Relaxed point defects in ZnAlPS (R3m)

Each is one defect in a periodic cell, named by the atoms that it adds and removes. Nearby atoms may have rearranged, and its site needn't be the most stable one. Unless it was free, the lattice is the bulk crystal's, which may come from another functional.

As in place of one S atom (Al24AsP24S23Zn24, atomic moments summing to 0.6 μB), relaxed in r2SCAN:
96
Lattice="11.5411 6.6633 0 11.5411 -6.6633 0 -3.847 4.4422 -12.5119" pbc="T T T"
Zn 5.806 1.104 -12.493
Zn 9.649 1.101 -12.502
Zn 13.451 1.125 -12.503
Zn -3.827 4.439 -12.509
Zn 0.026 4.441 -12.508
Zn 7.695 4.44 -12.504
Zn 3.852 4.479 -12.477
Zn 5.762 7.798 -12.502
P 7.707 -2.211 -10.172
P 1.95 1.134 -10.22
P 9.636 1.115 -10.167
P 13.469 1.12 -10.164
P 0.012 4.447 -10.174
P 7.701 4.443 -10.177
P 11.549 4.454 -10.188
P 15.393 4.452 -10.186
P 5.779 7.791 -10.171
P 9.623 7.788 -10.19
P 5.812 1.105 -10.149
P 3.864 4.485 -10.144
Al 3.869 0.011 -9.453
Al 11.549 6.677 -9.46
Al 7.724 0.002 -9.399
Al 11.552 0.003 -9.409
Al -1.913 3.342 -9.425
Al 5.777 3.334 -9.423
Al 9.628 3.338 -9.427
Al 13.471 3.342 -9.43
Al 17.321 3.348 -9.43
Al 1.945 3.353 -9.436
Al 3.858 6.692 -9.397
Al 7.702 6.666 -9.441
S 9.622 -3.332 -7.117
S 3.827 0.01 -7.146
S 7.703 -0.009 -7.095
S 11.536 -0.012 -7.098
S 15.39 0.013 -7.096
S 1.928 3.326 -7.126
S 5.778 3.325 -7.114
S 9.62 3.327 -7.122
S 13.453 3.338 -7.124
S 17.309 3.336 -7.127
S 7.701 6.647 -7.141
S 11.544 6.679 -7.149
Zn 5.742 -1.096 -6.294
Zn 0.009 2.221 -6.253
Zn 3.847 2.221 -6.257
Zn 15.375 2.233 -6.254
Zn 19.235 2.198 -6.303
Zn 5.778 5.546 -6.259
Zn 9.631 5.547 -6.267
Zn 13.448 5.564 -6.269
Zn 9.61 -1.123 -6.227
Zn 13.475 -1.121 -6.25
Zn 7.693 2.217 -6.243
Zn 11.538 2.216 -6.245
P 5.728 -1.099 -3.967
P 19.227 2.174 -3.977
P 11.537 -4.445 -3.924
P 9.591 -1.133 -3.868
P 13.45 -1.117 -3.92
P 17.302 -1.129 -3.932
P 3.84 2.21 -3.926
P 7.691 2.213 -3.914
P 11.526 2.207 -3.916
P 15.378 2.22 -3.927
P 9.611 5.552 -3.936
P 13.44 5.553 -3.941
Al 7.605 -2.283 -3.253
Al 15.377 -2.232 -3.175
Al 1.918 1.105 -3.167
Al 5.767 1.107 -3.158
Al 13.457 1.106 -3.169
Al 17.302 1.092 -3.193
Al 21.159 1.106 -3.165
Al 7.692 4.438 -3.173
Al 11.527 4.436 -3.176
Al 15.364 4.446 -3.192
Al 11.537 -2.236 -3.139
Al 9.602 1.103 -3.136
S 15.393 -2.211 -0.868
S 1.94 1.105 -0.862
S 5.76 1.147 -0.856
S 13.461 1.119 -0.867
S 17.311 1.088 -0.886
S 21.187 1.09 -0.863
S 7.691 4.45 -0.868
S 11.535 4.451 -0.871
S 15.356 4.45 -0.885
As 7.753 -2.184 -0.824
S 11.591 -2.229 -0.841
S 9.634 1.146 -0.838
Zn 17.26 3.309 -0.071
Zn 15.378 0.007 -0.007
Zn 19.256 0.004 -0.006
Zn 13.442 3.347 -0.009

Ge in place of one P atom (Al12GeP11S12Zn12, charge +3), relaxed in r2SCAN:
48
Lattice="-7.6941 2.2211 -6.256 -1.9235 -7.7738 -6.256 -9.6176 1.1105 6.256" pbc="T T T"
Ge -9.621 -5.572 -9.279
Al -9.719 -3.101 -9.337
S -5.733 -3.323 -7.15
S -3.836 -6.646 -7.147
S -13.457 -3.332 -7.116
S -9.534 -3.213 -7.057
S -7.672 -0.008 -7.139
Zn -15.361 -4.46 -6.27
Zn -11.494 -4.277 -6.268
Zn -9.637 -0.998 -6.261
Zn -7.608 -4.39 -6.24
P -11.557 -4.48 -3.965
P -15.444 -4.447 -3.957
P -3.914 -4.412 -3.974
P -5.769 -1.203 -3.978
P -13.488 -1.128 -3.95
P -11.606 2.266 -3.957
P -7.7 -4.451 -3.935
P -17.339 -1.161 -3.947
P -9.607 -1.193 -3.95
Al -9.608 -5.554 -3.226
Al -13.51 -5.536 -3.229
Al -11.596 -2.278 -3.219
Al -15.407 -2.238 -3.179
Al -3.854 -2.235 -3.165
Al -13.537 1.085 -3.215
Al -5.789 -5.516 -3.138
Al -7.667 -2.263 -3.138
Al -5.609 0.887 -3.089
Al -10.195 0.776 -3.032
S -9.102 1.401 -1.182
S -9.555 -5.518 -0.9
S -11.517 -2.235 -0.91
S -7.69 -2.224 -0.86
S -3.864 -2.233 -0.868
S -13.456 1.124 -0.905
S -5.624 1.126 -0.811
Zn -13.451 -3.322 -0.04
Zn -9.617 -3.304 -0.004
Zn -5.789 -3.347 -0.009
Zn -7.517 -0.058 -0.012
Zn -3.753 -0.07 -0.013
Zn -15.367 -0.013 -0.043
Zn -11.928 -0.235 0.14
P -7.731 -0.005 2.287
P -11.549 -0.01 2.36
Al -9.622 -1.164 3.033
Zn -9.567 1.134 5.584

Ge in place of one P atom (Al12GeP11S12Zn12, charge +2, atomic moments summing to 1.5 μB), relaxed in r2SCAN:
48
Lattice="-7.6941 2.2211 -6.256 -1.9235 -7.7738 -6.256 -9.6176 1.1105 6.256" pbc="T T T"
Ge -9.628 -5.555 -10.264
Al -9.61 -3.081 -9.344
S -3.871 -6.647 -7.132
S -13.469 -3.328 -7.123
S -9.612 -3.349 -7.099
S -5.757 -3.324 -7.112
S -7.693 -0.029 -7.134
Zn -15.377 -4.452 -6.287
Zn -11.576 -4.439 -6.264
Zn -9.645 -1.099 -6.276
Zn -7.665 -4.425 -6.248
P -15.37 -4.4 -3.954
P -17.265 -1.113 -3.96
P -9.609 -1.145 -3.951
P -11.564 2.244 -3.955
P -11.541 -4.439 -3.94
P -7.692 -4.443 -3.928
P -3.868 -4.44 -3.948
P -13.451 -1.104 -3.939
P -5.78 -1.132 -3.949
Al -13.454 -5.561 -3.196
Al -9.618 -5.554 -3.207
Al -5.781 -5.543 -3.156
Al -11.559 -2.232 -3.167
Al -7.69 -2.238 -3.156
Al -3.848 -2.221 -3.176
Al -13.48 1.099 -3.164
Al -15.356 -2.201 -3.145
Al -9.811 0.997 -3.1
Al -5.554 0.99 -3.089
S -9.589 -5.535 -0.884
S -11.529 -2.214 -0.87
S -7.687 -2.222 -0.867
S -3.858 -2.228 -0.876
S -13.452 1.118 -0.866
S -9.61 1.111 -0.846
S -5.784 1.126 -0.846
Zn -13.444 -3.308 -0.02
Zn -9.616 -3.31 -0.04
Zn -5.783 -3.341 -0.007
Zn -15.359 0.005 -0.022
Zn -11.553 -0.009 -0.007
Zn -7.702 -0.031 -0.004
Zn -3.855 -0.028 -0.024
P -11.55 -0.004 2.32
P -7.688 -0.004 2.319
Al -9.62 -1.095 3.058
Zn -9.607 1.116 5.924

Ge in place of one P atom (Al24GeP23S24Zn24, charge -1), relaxed in r2SCAN:
96
Lattice="11.5411 6.6633 0 11.5411 -6.6633 0 -3.847 4.4422 -12.5119" pbc="T T T"
Zn 5.768 1.097 -12.498
Zn 9.614 1.095 -12.501
Zn -0.014 4.442 -12.5
Zn 3.845 4.441 -12.509
Zn 7.689 4.437 -12.504
Zn 11.538 4.442 -12.51
Zn 15.397 4.447 -12.497
Zn 1.926 7.773 -12.507
Zn 5.778 7.776 -12.497
Zn 9.598 7.78 -12.5
Zn 13.461 7.772 -12.505
Ge 7.693 -2.22 -10.193
P 1.931 1.109 -10.176
P 5.767 1.147 -10.172
P 9.629 1.148 -10.173
P 13.453 1.104 -10.177
P 0.033 4.431 -10.173
P 3.847 4.443 -10.181
P 11.543 4.442 -10.181
P 15.354 4.436 -10.174
P 7.695 4.452 -10.177
P 5.744 7.749 -10.171
P 9.642 7.754 -10.173
Al 3.865 -0.006 -9.443
Al 7.7 0.022 -9.423
Al 11.526 -0.012 -9.437
Al -1.906 3.324 -9.422
Al 1.94 3.33 -9.431
Al 5.77 3.348 -9.433
Al 9.623 3.349 -9.433
Al 13.452 3.325 -9.434
Al 17.293 3.322 -9.428
Al 3.834 6.652 -9.431
Al 7.696 6.68 -9.441
Al 11.552 6.652 -9.435
S 9.65 -3.353 -7.093
S 3.864 -0.007 -7.131
S 7.694 0.036 -7.093
S 11.53 -0.01 -7.124
S 15.377 -0.002 -7.119
S 1.936 3.325 -7.119
S 5.777 3.346 -7.123
S 9.614 3.345 -7.121
S 13.458 3.325 -7.123
S 17.273 3.314 -7.102
S 7.689 6.673 -7.13
S 11.556 6.653 -7.124
Zn 5.792 -1.126 -6.265
Zn 9.597 -1.122 -6.265
Zn 13.453 -1.113 -6.256
Zn 3.866 2.212 -6.274
Zn 11.53 2.213 -6.273
Zn 19.225 2.241 -6.281
Zn 13.484 5.546 -6.26
Zn 5.766 5.562 -6.256
Zn 9.61 5.565 -6.263
Zn 0.014 2.211 -6.245
Zn 7.693 2.231 -6.242
Zn 15.377 2.215 -6.237
P 11.552 -4.442 -3.916
P 5.772 -1.105 -3.926
P 9.618 -1.113 -3.926
P 13.465 -1.114 -3.923
P 17.314 -1.102 -3.922
P 3.863 2.228 -3.944
P 7.699 2.233 -3.912
P 11.538 2.211 -3.944
P 15.377 2.22 -3.907
P 19.227 2.23 -3.946
P 9.618 5.557 -3.93
P 13.472 5.552 -3.928
Al 7.694 -2.221 -3.174
Al 11.541 -2.223 -3.167
Al 15.394 -2.221 -3.174
Al 1.944 1.116 -3.182
Al 5.777 1.114 -3.171
Al 9.62 1.107 -3.173
Al 13.457 1.106 -3.168
Al 17.313 1.119 -3.172
Al 21.149 1.122 -3.188
Al 11.543 4.43 -3.188
Al 15.393 4.445 -3.167
Al 7.698 4.45 -3.163
S 7.691 -2.221 -0.869
S 11.539 -2.225 -0.863
S 15.388 -2.222 -0.869
S 1.947 1.119 -0.902
S 5.768 1.11 -0.867
S 9.617 1.107 -0.87
S 13.459 1.106 -0.867
S 17.31 1.11 -0.869
S 21.132 1.125 -0.908
S 7.698 4.447 -0.862
S 11.536 4.418 -0.906
S 15.383 4.439 -0.863
Zn 11.531 6.667 -0.019

Ge in place of one P atom (Al24GeP23S24Zn24, charge +1, atomic moments summing to 1.1 μB), relaxed in r2SCAN:
96
Lattice="11.5411 6.6633 0 11.5411 -6.6633 0 -3.847 4.4422 -12.5119" pbc="T T T"
Ge 7.756 -2.226 -10.166
P 1.913 1.115 -10.187
P 9.607 1.097 -10.193
P 13.457 1.109 -10.189
P 5.708 1.168 -10.201
P 0.049 4.443 -10.198
P 7.691 4.444 -10.188
P 11.539 4.415 -10.191
P 3.852 4.471 -10.199
P 15.339 4.467 -10.197
P 9.648 7.701 -10.198
P 5.787 7.784 -10.195
Al 3.824 0.018 -9.419
Al 11.535 -0.01 -9.426
Al 7.611 0.14 -9.403
Al -1.794 3.226 -9.442
Al 1.953 3.334 -9.427
Al 9.604 3.331 -9.425
Al 13.442 3.314 -9.419
Al 17.153 3.299 -9.377
Al 5.759 3.373 -9.422
Al 11.562 6.625 -9.421
Al 3.836 6.677 -9.424
Al 7.705 6.658 -9.419
S 9.64 -3.346 -7.137
S 3.837 0.004 -7.123
S 7.681 0.009 -7.12
S 11.534 0 -7.132
S 15.386 0.008 -7.126
S 1.926 3.335 -7.128
S 5.759 3.342 -7.123
S 9.612 3.328 -7.126
S 13.461 3.328 -7.121
S 17.317 3.338 -7.108
S 11.547 6.65 -7.12
S 7.699 6.659 -7.123
Zn 5.75 -1.091 -6.253
Zn 9.62 -1.117 -6.275
Zn 13.458 -1.109 -6.264
Zn 0.02 2.208 -6.253
Zn 3.836 2.228 -6.258
Zn 7.678 2.239 -6.253
Zn 11.533 2.218 -6.26
Zn 19.265 2.208 -6.265
Zn 9.624 5.546 -6.253
Zn 5.765 5.558 -6.253
Zn 15.373 2.215 -6.244
Zn 13.462 5.547 -6.25
P 11.546 -4.442 -3.924
P 5.77 -1.105 -3.93
P 9.616 -1.107 -3.945
P 13.464 -1.11 -3.936
P 17.311 -1.108 -3.927
P 3.854 2.227 -3.931
P 7.694 2.226 -3.929
P 11.543 2.213 -3.931
P 15.39 2.223 -3.924
P 19.236 2.225 -3.935
P 9.621 5.552 -3.921
P 13.468 5.552 -3.922
Al 7.697 -2.216 -3.188
Al 11.54 -2.215 -3.186
Al 15.387 -2.217 -3.178
Al 1.935 1.113 -3.194
Al 5.774 1.113 -3.177
Al 9.617 1.11 -3.183
Al 13.469 1.106 -3.177
Al 17.316 1.111 -3.179
Al 21.159 1.114 -3.19
Al 7.692 4.444 -3.178
Al 11.547 4.433 -3.192
Al 15.395 4.443 -3.177
S 7.688 -2.214 -0.882
S 11.532 -2.214 -0.877
S 15.376 -2.226 -0.872
S 1.944 1.118 -0.871
S 5.769 1.118 -0.872
S 9.615 1.118 -0.875
S 13.467 1.097 -0.872
S 17.311 1.112 -0.873
S 21.146 1.12 -0.866
S 7.687 4.445 -0.87
S 11.548 4.413 -0.869
S 15.394 4.437 -0.871
Zn 11.552 6.651 -0.251
Zn 5.775 -3.334 -0.006
Zn 9.606 -3.305 -0.02
Zn 13.445 -3.312 -0.014
Zn 17.299 -3.327 -0.009
Zn 3.875 -0.017 -0.01
Zn 7.69 0.007 -0.02
Zn 11.533 0.007 -0.009
Zn 15.393 -0.008 -0.013
Zn 19.215 -0.008 -0.017
Zn 9.594 3.332 -0.018
Zn 13.495 3.307 -0.013

Ge in place of one P atom (Al24GeP23S24Zn24, atomic moments summing to 0.5 μB), relaxed in r2SCAN:
96
Lattice="11.5411 6.6633 0 11.5411 -6.6633 0 -3.847 4.4422 -12.5119" pbc="T T T"
Ge 7.772 -2.217 -10.271
P 1.918 1.115 -10.187
P 9.587 1.077 -10.188
P 13.453 1.104 -10.189
P 5.72 1.168 -10.197
P 0.01 4.426 -10.189
P 7.697 4.446 -10.189
P 11.547 4.406 -10.19
P 3.848 4.476 -10.192
P 15.381 4.451 -10.188
P 9.652 7.71 -10.192
P 5.794 7.808 -10.187
Al 3.836 0.013 -9.435
Al 11.521 -0.025 -9.435
Al 7.595 0.057 -9.385
Al -1.878 3.244 -9.4
Al 1.933 3.339 -9.437
Al 9.606 3.311 -9.435
Al 13.463 3.313 -9.431
Al 5.762 3.368 -9.435
Al 11.562 6.623 -9.436
Al 3.844 6.687 -9.429
Al 7.709 6.661 -9.43
Al 17.257 3.346 -9.344
S 9.649 -3.357 -7.095
S 3.851 0.003 -7.135
S 7.679 0.026 -7.089
S 11.535 -0.009 -7.134
S 15.39 0.003 -7.125
S 1.932 3.33 -7.133
S 5.776 3.348 -7.132
S 9.619 3.33 -7.131
S 13.471 3.324 -7.128
S 17.301 3.327 -7.068
S 11.559 6.648 -7.132
S 7.7 6.657 -7.127
Zn 9.61 -1.117 -6.265
Zn 13.458 -1.114 -6.266
Zn 0.023 2.205 -6.25
Zn 3.859 2.227 -6.281
Zn 11.54 2.209 -6.276
Zn 19.257 2.211 -6.258
Zn 9.63 5.549 -6.262
Zn 13.483 5.543 -6.262
Zn 5.763 -1.096 -6.24
Zn 7.691 2.242 -6.239
Zn 15.372 2.209 -6.227
Zn 5.771 5.557 -6.247
P 3.861 2.229 -3.955
P 11.551 -4.442 -3.927
P 5.768 -1.105 -3.915
P 9.616 -1.112 -3.932
P 13.467 -1.112 -3.935
P 17.315 -1.105 -3.917
P 7.699 2.228 -3.914
P 11.544 2.211 -3.948
P 15.386 2.22 -3.905
P 19.231 2.227 -3.935
P 9.62 5.553 -3.932
P 13.474 5.551 -3.935
Al 7.694 -2.219 -3.176
Al 11.543 -2.222 -3.183
Al 15.39 -2.223 -3.182
Al 1.945 1.116 -3.205
Al 5.772 1.117 -3.177
Al 9.623 1.109 -3.181
Al 13.461 1.104 -3.176
Al 17.317 1.114 -3.168
Al 21.156 1.117 -3.196
Al 7.7 4.446 -3.171
Al 11.547 4.43 -3.202
Al 15.389 4.443 -3.166
S 7.687 -2.215 -0.871
S 11.538 -2.22 -0.877
S 15.383 -2.225 -0.875
S 1.96 1.127 -0.921
S 5.765 1.115 -0.874
S 9.619 1.112 -0.873
S 13.466 1.1 -0.872
S 17.322 1.106 -0.863
S 21.147 1.124 -0.91
S 7.698 4.44 -0.865
S 11.548 4.421 -0.913
S 15.383 4.442 -0.864
Zn 0.022 0.009 -0.109
Zn 9.613 -3.335 -0.019
Zn 13.454 -3.342 -0.015
Zn 3.837 0.001 -0.008
Zn 7.686 0.007 -0.013
Zn 11.54 -0.003 -0.008
Zn 15.395 -0.006 -0.012
Zn 19.259 -0.005 -0.012
Zn 5.768 3.332 -0.011
Zn 9.633 3.338 -0.016
Zn 13.458 3.329 -0.012
Zn 17.306 3.332 -0.005

Ag in place of one Al atom (AgAl11P12S12Zn12, charge -2), loosely relaxed in r2SCAN:
48
Lattice="-7.6941 2.2211 -6.256 -1.9235 -7.7738 -6.256 -9.6176 1.1105 6.256" pbc="T T T"
P -9.654 -5.576 -10.141
Al -9.607 -3.35 -9.41
S -13.499 -3.328 -7.16
S -3.842 -6.668 -7.11
S -9.614 -3.343 -7.115
S -5.72 -3.303 -7.148
S -7.69 0.004 -7.109
Zn -7.645 -4.428 -6.263
Zn -9.614 -1.119 -6.258
Zn -19.201 -4.423 -6.217
Zn -15.438 -4.415 -6.221
Zn -11.595 -4.431 -6.247
P -11.631 -4.404 -3.969
P -7.605 -4.396 -3.994
P -15.404 -4.444 -3.885
P -3.807 -4.441 -3.934
P -17.319 -1.128 -3.886
P -13.443 -1.103 -3.942
P -9.614 -1.124 -3.927
P -5.745 -1.083 -3.932
P -11.549 2.225 -3.921
Ag -9.623 -5.56 -3.263
Al -13.454 -5.524 -3.18
Al -5.774 -5.513 -3.218
Al -11.55 -2.263 -3.208
Al -7.658 -2.252 -3.223
Al -15.358 -2.206 -3.192
Al -3.829 -2.216 -3.186
Al -13.503 1.117 -3.206
Al -9.647 1.089 -3.156
Al -5.779 1.123 -3.157
S -7.709 -2.261 -0.91
S -11.514 -2.22 -0.879
S -3.848 -2.223 -0.876
S -13.443 1.13 -0.877
S -9.624 1.098 -0.86
S -5.773 1.103 -0.862
S -9.629 -5.563 -0.713
Zn -9.621 -3.393 0.032
Zn -13.434 -3.327 -0.015
Zn -5.8 -3.348 -0.013
Zn -7.704 -0.069 0.009
Zn -15.36 0.024 -0.013
Zn -11.547 -0.008 0.006
Zn -3.849 0.003 0.005
P -7.702 -0.102 2.287
P -11.528 0.002 2.344
Al -9.582 -1.121 3.077

Ag in place of one Al atom (AgAl11P12S12Zn12), relaxed in r2SCAN:
48
Lattice="-7.6941 2.2211 -6.256 -1.9235 -7.7738 -6.256 -9.6176 1.1105 6.256" pbc="T T T"
Zn -9.602 -5.551 -12.435
P -9.6 -5.555 -10.12
Al -9.639 -3.319 -9.425
S -3.827 -6.67 -7.09
S -13.518 -3.34 -7.145
S -9.625 -3.304 -7.132
S -5.757 -3.338 -7.141
S -7.682 0.011 -7.086
Zn -7.693 -4.45 -6.366
Zn -11.566 -4.397 -6.287
Zn -15.448 -4.456 -6.242
Zn -9.618 -1.097 -6.246
P -7.72 -4.468 -4.057
P -11.585 -4.269 -3.974
P -15.357 -4.474 -3.911
P -3.89 -4.446 -3.936
P -5.787 -1.16 -3.94
P -17.316 -1.084 -3.91
P -13.485 -1.132 -3.947
P -9.627 -1.083 -3.912
P -11.513 2.182 -3.919
Ag -9.741 -5.632 -3.299
Al -5.826 -5.599 -3.183
Al -7.75 -2.262 -3.183
Al -15.401 -2.239 -3.185
Al -3.839 -2.225 -3.17
Al -5.758 1.07 -3.165
Al -13.413 -5.537 -3.128
Al -11.565 -2.142 -3.137
Al -13.398 1.035 -3.138
Al -9.584 1.12 -3.118
S -7.719 -2.28 -0.889
S -3.846 -2.234 -0.869
S -5.744 1.076 -0.872
S -11.538 -2.202 -0.838
S -13.438 1.082 -0.84
S -9.588 1.115 -0.816
S -9.656 -5.589 -0.745
Zn -9.646 -3.4 0.015
Zn -13.46 -3.334 -0.011
Zn -5.781 -3.349 -0.022
Zn -7.656 -0.064 -0.023
Zn -15.381 -0.015 -0.015
Zn -11.513 0.006 0.04
Zn -3.827 -0.023 0.003
P -7.557 -0.139 2.289
P -11.505 0.011 2.371
Al -9.57 -1.089 3.13

Ag in place of one Al atom (AgAl11P12S12Zn12, charge +2, atomic moments summing to 1.2 μB), relaxed in r2SCAN:
48
Lattice="-7.6941 2.2211 -6.256 -1.9235 -7.7738 -6.256 -9.6176 1.1105 6.256" pbc="T T T"
P -9.596 -5.543 -10.156
Al -9.64 -3.319 -9.428
S -3.825 -6.677 -7.094
S -13.467 -3.335 -7.11
S -9.609 -3.319 -7.128
S -5.765 -3.338 -7.124
S -7.688 0.01 -7.095
Zn -15.371 -4.467 -6.253
Zn -11.525 -4.45 -6.331
Zn -7.692 -4.444 -6.346
Zn -9.625 -1.105 -6.267
Zn -7.691 2.21 -6.228
P -11.59 -4.392 -3.995
P -7.624 -4.401 -4
P -3.87 -4.434 -3.955
P -5.773 -1.138 -3.958
P -15.351 -4.457 -3.918
P -17.302 -1.077 -3.912
P -13.475 -1.122 -3.944
P -9.628 -1.1 -3.938
P -11.537 2.203 -3.941
Al -15.393 -2.229 -3.173
Al -11.552 -2.188 -3.158
Al -3.87 -2.236 -3.16
Al -13.441 1.078 -3.161
Al -9.617 1.11 -3.178
Al -5.768 1.081 -3.174
Al -13.461 -5.606 -3.123
Al -5.766 -5.608 -3.147
Ag -9.603 -5.549 -3.142
Al -7.737 -2.189 -3.145
S -11.536 -2.222 -0.861
S -7.695 -2.231 -0.852
S -3.841 -2.223 -0.869
S -13.459 1.108 -0.865
S -9.617 1.107 -0.872
S -5.751 1.108 -0.873
S -9.604 -5.547 -0.697
Zn -7.687 0.009 -0.08
Zn -13.459 -3.335 -0.028
Zn -9.627 -3.309 0.011
Zn -5.761 -3.334 -0.015
Zn -15.379 -0.009 -0.031
Zn -11.544 -0.005 -0.017
Zn -3.842 -0.016 -0.015
P -7.673 -0.075 2.258
P -11.552 -0.009 2.317
Al -9.659 -1.085 3.134

Ag in place of one Al atom (AgAl11P12S12Zn12, charge -1, atomic moments summing to 0.6 μB), relaxed in r2SCAN:
48
Lattice="-7.6941 2.2211 -6.256 -1.9235 -7.7738 -6.256 -9.6176 1.1105 6.256" pbc="T T T"
Zn -9.585 -5.547 -12.455
P -9.62 -5.569 -10.131
Al -9.62 -3.336 -9.423
S -13.507 -3.34 -7.16
S -3.823 -6.679 -7.11
S -9.626 -3.335 -7.129
S -5.738 -3.327 -7.143
S -7.686 0.007 -7.107
Zn -11.585 -4.427 -6.271
Zn -7.673 -4.445 -6.332
Zn -9.613 -1.118 -6.261
Zn -15.427 -4.45 -6.225
P -7.652 -4.433 -4.036
P -11.596 -4.347 -3.982
P -15.376 -4.469 -3.894
P -3.85 -4.449 -3.941
P -17.315 -1.108 -3.895
P -13.464 -1.129 -3.945
P -9.621 -1.109 -3.929
P -5.763 -1.133 -3.943
P -11.53 2.193 -3.927
Ag -9.67 -5.603 -3.242
Al -5.794 -5.571 -3.203
Al -13.421 -5.533 -3.166
Al -7.707 -2.255 -3.204
Al -15.38 -2.231 -3.19
Al -11.556 -2.214 -3.182
Al -3.828 -2.226 -3.181
Al -13.453 1.067 -3.183
Al -5.764 1.087 -3.167
Al -9.611 1.099 -3.146
S -7.712 -2.28 -0.906
S -11.527 -2.215 -0.865
S -3.844 -2.233 -0.875
S -13.439 1.097 -0.868
S -5.761 1.081 -0.872
S -9.605 1.1 -0.849
S -9.62 -5.573 -0.7
Zn -9.635 -3.389 0.03
Zn -5.789 -3.353 -0.017
Zn -13.443 -3.341 -0.02
Zn -7.686 -0.074 -0.019
Zn -15.372 0.004 -0.022
Zn -11.53 -0.006 0.015
Zn -3.834 -0.013 -0.005
P -7.626 -0.121 2.271
P -11.513 0.001 2.351
Al -9.566 -1.104 3.092

Ag in place of one Al atom (AgAl11P12S12Zn12, charge +1, atomic moments summing to 0.7 μB), relaxed in r2SCAN:
48
Lattice="-7.6941 2.2211 -6.256 -1.9235 -7.7738 -6.256 -9.6176 1.1105 6.256" pbc="T T T"
P -9.587 -5.55 -10.153
Al -9.636 -3.321 -9.432
S -3.822 -6.669 -7.099
S -13.478 -3.349 -7.121
S -9.609 -3.313 -7.13
S -5.764 -3.345 -7.127
S -7.678 -0.001 -7.098
Zn -15.405 -4.465 -6.261
Zn -7.697 -4.456 -6.348
Zn -11.521 -4.421 -6.276
Zn -9.617 -1.103 -6.251
Zn -7.688 2.205 -6.226
P -7.694 -4.464 -4.009
P -13.489 -1.139 -3.951
P -15.361 -4.471 -3.922
P -3.88 -4.442 -3.937
P -11.576 -4.267 -3.942
P -5.774 -1.163 -3.943
P -17.31 -1.088 -3.922
P -9.618 -1.088 -3.919
P -11.509 2.185 -3.924
Ag -9.736 -5.636 -3.29
Al -5.795 -5.611 -3.16
Al -15.405 -2.243 -3.176
Al -7.741 -2.242 -3.163
Al -3.833 -2.227 -3.164
Al -5.76 1.065 -3.177
Al -13.425 -5.55 -3.138
Al -11.563 -2.125 -3.133
Al -13.383 1.024 -3.138
Al -9.581 1.117 -3.145
S -7.7 -2.262 -0.869
S -3.836 -2.228 -0.865
S -5.739 1.088 -0.874
S -9.631 -5.574 -0.766
S -11.54 -2.2 -0.838
S -13.434 1.082 -0.842
S -9.574 1.121 -0.833
Zn -9.639 -3.361 -0.004
Zn -13.46 -3.337 -0.01
Zn -5.76 -3.348 -0.024
Zn -15.376 -0.017 -0.018
Zn -11.505 0.009 0.027
Zn -7.654 -0.033 -0.034
Zn -3.826 -0.02 -0.002
P -7.548 -0.136 2.301
P -11.503 0.009 2.353
Al -9.582 -1.093 3.119

V in place of one Al atom (Al11P12S12VZn12, charge +2), loosely relaxed in r2SCAN:
48
Lattice="-7.6941 2.2211 -6.256 -1.9235 -7.7738 -6.256 -9.6176 1.1105 6.256" pbc="T T T"
P -9.59 -5.542 -10.189
Al -9.627 -3.322 -9.437
S -3.838 -6.666 -7.127
S -13.448 -3.336 -7.088
S -9.608 -3.326 -7.123
S -5.796 -3.344 -7.106
S -7.692 0.003 -7.128
Zn -11.505 -4.461 -6.325
Zn -7.713 -4.457 -6.308
Zn -3.872 -4.452 -6.265
Zn -9.624 -1.107 -6.271
Zn -5.789 -1.124 -6.263
Zn -7.747 2.186 -6.251
Zn -15.324 -4.497 -6.241
P -11.465 -4.508 -3.929
P -7.727 -4.466 -3.897
P -15.368 -4.448 -3.923
P -3.867 -4.447 -3.939
P -17.304 -1.099 -3.931
P -13.481 -1.124 -3.932
P -9.62 -1.105 -3.94
P -5.78 -1.132 -3.938
P -11.535 2.211 -3.944
Al -13.477 -5.606 -3.156
Al -15.397 -2.229 -3.16
Al -11.532 -2.182 -3.158
Al -3.861 -2.234 -3.17
Al -13.422 1.093 -3.159
Al -9.599 1.119 -3.192
Al -5.762 1.091 -3.181
Al -5.73 -5.604 -3.133
V -9.59 -5.543 -3.123
Al -7.714 -2.167 -3.136
S -9.596 -5.548 -0.894
S -11.555 -2.235 -0.871
S -3.834 -2.22 -0.872
S -13.477 1.098 -0.871
S -9.617 1.107 -0.875
S -5.754 1.11 -0.867
S -7.683 -2.208 -0.836
Zn -7.686 0.034 -0.074
Zn -9.628 -3.263 0.003
Zn -5.743 -3.318 -0.002
Zn -11.55 -0.011 -0.026
Zn -3.841 -0.015 -0.019
P -11.558 -0.015 2.301
P -7.709 0.092 2.323
Al -9.665 -1.104 3.098

V in place of one Al atom (Al11P12S12VZn12, atomic moments summing to 1.8 μB), loosely relaxed in r2SCAN:
48
Lattice="-7.6941 2.2211 -6.256 -1.9235 -7.7738 -6.256 -9.6176 1.1105 6.256" pbc="T T T"
P -9.615 -5.555 -10.177
Al -9.617 -3.331 -9.431
S -3.845 -6.671 -7.125
S -13.456 -3.336 -7.123
S -9.614 -3.334 -7.127
S -5.771 -3.334 -7.122
S -7.697 0.001 -7.123
Zn -11.538 -4.454 -6.272
Zn -7.695 -4.45 -6.277
Zn -9.622 -1.117 -6.266
Zn -15.364 -4.46 -6.249
Zn -7.709 2.209 -6.247
P -15.384 -4.444 -3.922
P -11.546 -4.448 -3.94
P -7.663 -4.427 -3.941
P -3.843 -4.444 -3.938
P -17.307 -1.111 -3.915
P -13.465 -1.114 -3.937
P -9.621 -1.111 -3.934
P -5.765 -1.112 -3.937
P -11.541 2.214 -3.934
Al -13.462 -5.562 -3.176
Al -5.753 -5.562 -3.176
Al -15.379 -2.221 -3.175
Al -11.543 -2.223 -3.185
Al -7.69 -2.205 -3.176
Al -3.846 -2.225 -3.18
Al -13.464 1.104 -3.184
Al -9.617 1.108 -3.181
Al -5.766 1.106 -3.176
V -9.591 -5.543 -3.114
S -11.539 -2.229 -0.874
S -7.692 -2.219 -0.866
S -3.847 -2.227 -0.874
S -13.463 1.106 -0.873
S -9.623 1.103 -0.878
S -5.765 1.105 -0.873
S -9.608 -5.55 -0.794
Zn -13.466 -3.34 -0.011
Zn -9.617 -3.309 0.016
Zn -5.774 -3.338 -0.008
Zn -15.392 -0.003 -0.011
Zn -11.546 -0.012 -0.015
Zn -7.699 0 -0.017
Zn -3.849 -0.01 -0.011
P -11.548 -0.006 2.319
P -7.699 -0.009 2.315
Al -9.623 -1.107 3.081
